Relaxed surfaces of NbSi2 (I4/mmm)

Miller indices refer to the conventional cell with roughly a = 3.2 Å, c = 8.3 Å. A slab's termination, or an adsorbate's site, needn't be the most stable one. Unless it was free, the lattice is the bulk crystal's, which may come from another functional.

A (110) slab (4 Nb and 8 Si atoms), relaxed in RPBE:
12
Lattice="4.6641 0 0 -2.3321 4.1465 0 0 0 21.7762" pbc="T T F"
Nb 0 0 7.374
Si 2.332 1.385 7.464
Si 0 2.761 7.464
Nb 2.332 0 9.732
Si 0 1.365 9.7
Si 2.332 2.782 9.7
Nb 0 0 12.044
Si 2.332 1.365 12.076
Si 0 2.782 12.076
Si 0 1.385 14.313
Si 2.332 2.761 14.313
Nb 2.332 0 14.402

A (110) slab with H added as an adsorbate (1 H, 12 Nb and 24 Si atoms), relaxed in RPBE with the first 18 atoms held:
37
Lattice="-6.9962 4.1465 0 -6.9962 -4.1465 0 0 0 21.7762" pbc="T T F"
Nb -9.328 0 6.124
Nb -4.664 0 6.124
Nb 0 0 6.124
Si -9.328 -2.761 6.214
Si -4.664 -2.761 6.214
Si -6.996 -1.385 6.214
Si -6.996 1.385 6.214
Si -9.328 2.761 6.214
Si -4.664 2.761 6.214
Si -6.996 -2.782 8.45
Si -9.328 -1.365 8.45
Si -4.664 -1.365 8.45
Nb -11.66 0 8.482
Nb -6.996 0 8.482
Nb -2.332 0 8.482
Si -9.328 1.365 8.45
Si -4.664 1.365 8.45
Si -6.996 2.782 8.45
Si -11.665 -1.375 10.835
Si -6.989 -1.367 10.811
Si -2.334 -1.382 10.837
Nb -9.334 -0.005 10.777
Nb -4.66 -0.003 10.8
Si -11.661 1.37 10.838
Si -6.995 1.355 10.807
Si -2.326 1.367 10.823
Nb -7.001 4.134 10.824
Si -6.944 -2.672 13.011
Si -9.333 -1.393 13.029
Si -4.605 -1.362 13.097
Nb -11.639 -0.01 13.142
Nb -7.007 -0.007 13.116
Si -9.317 1.304 13.084
Si -4.638 1.358 13.092
Si -7.04 2.71 13.08
Nb -2.3 0.026 13.16
H -7.877 3.449 14.341

A (110) slab with H added as an adsorbate (1 H, 12 Nb and 24 Si atoms), relaxed in RPBE with the first 18 atoms held:
37
Lattice="-6.9962 4.1465 0 -6.9962 -4.1465 0 0 0 21.7762" pbc="T T F"
Nb -9.328 0 6.124
Nb -4.664 0 6.124
Nb 0 0 6.124
Si -9.328 -2.761 6.214
Si -4.664 -2.761 6.214
Si -6.996 -1.385 6.214
Si -6.996 1.385 6.214
Si -9.328 2.761 6.214
Si -4.664 2.761 6.214
Si -6.996 -2.782 8.45
Si -9.328 -1.365 8.45
Si -4.664 -1.365 8.45
Nb -11.66 0 8.482
Nb -6.996 0 8.482
Nb -2.332 0 8.482
Si -9.328 1.365 8.45
Si -4.664 1.365 8.45
Si -6.996 2.782 8.45
Si -4.664 -2.756 10.835
Si -7 -1.371 10.822
Si -2.328 -1.371 10.822
Nb -9.329 0 10.797
Nb -4.664 0 10.805
Nb 0.001 0 10.797
Si -7 1.371 10.822
Si -2.328 1.371 10.822
Si -4.664 2.756 10.835
Si -6.994 -2.75 13.06
Si -9.331 -1.397 13.06
Si -4.664 -1.373 13.086
Nb -6.999 0 13.129
Nb -2.329 0 13.129
Si -9.331 1.397 13.06
Si -4.664 1.373 13.086
Si -6.994 2.75 13.06
Nb -11.66 0 13.27
H -11.66 0 15.101

A (110) slab with H added as an adsorbate (1 H, 12 Nb and 24 Si atoms), relaxed in RPBE with the first 18 atoms held:
37
Lattice="-6.9962 4.1465 0 -6.9962 -4.1465 0 0 0 21.7762" pbc="T T F"
Nb -9.328 0 6.124
Nb -4.664 0 6.124
Nb 0 0 6.124
Si -9.328 -2.761 6.214
Si -4.664 -2.761 6.214
Si -6.996 -1.385 6.214
Si -6.996 1.385 6.214
Si -9.328 2.761 6.214
Si -4.664 2.761 6.214
Si -6.996 -2.782 8.45
Si -9.328 -1.365 8.45
Si -4.664 -1.365 8.45
Nb -11.66 0 8.482
Nb -6.996 0 8.482
Nb -2.332 0 8.482
Si -9.328 1.365 8.45
Si -4.664 1.365 8.45
Si -6.996 2.782 8.45
Si -11.66 -1.375 10.84
Si -6.995 -1.358 10.821
Si -2.333 -1.373 10.818
Nb -9.34 0 10.79
Nb -4.667 0 10.79
Nb 0 0 10.82
Si -11.66 1.375 10.84
Si -6.995 1.358 10.821
Si -2.333 1.373 10.818
Si -7.008 -2.708 13.042
Si -7.008 2.708 13.042
Si -9.311 -1.387 13.065
Si -4.615 -1.347 13.087
Nb -11.609 0 13.14
Nb -7.02 0 13.144
Nb -2.286 0 13.13
Si -4.615 1.347 13.087
Si -9.311 1.387 13.065
H -0.706 0 14.252
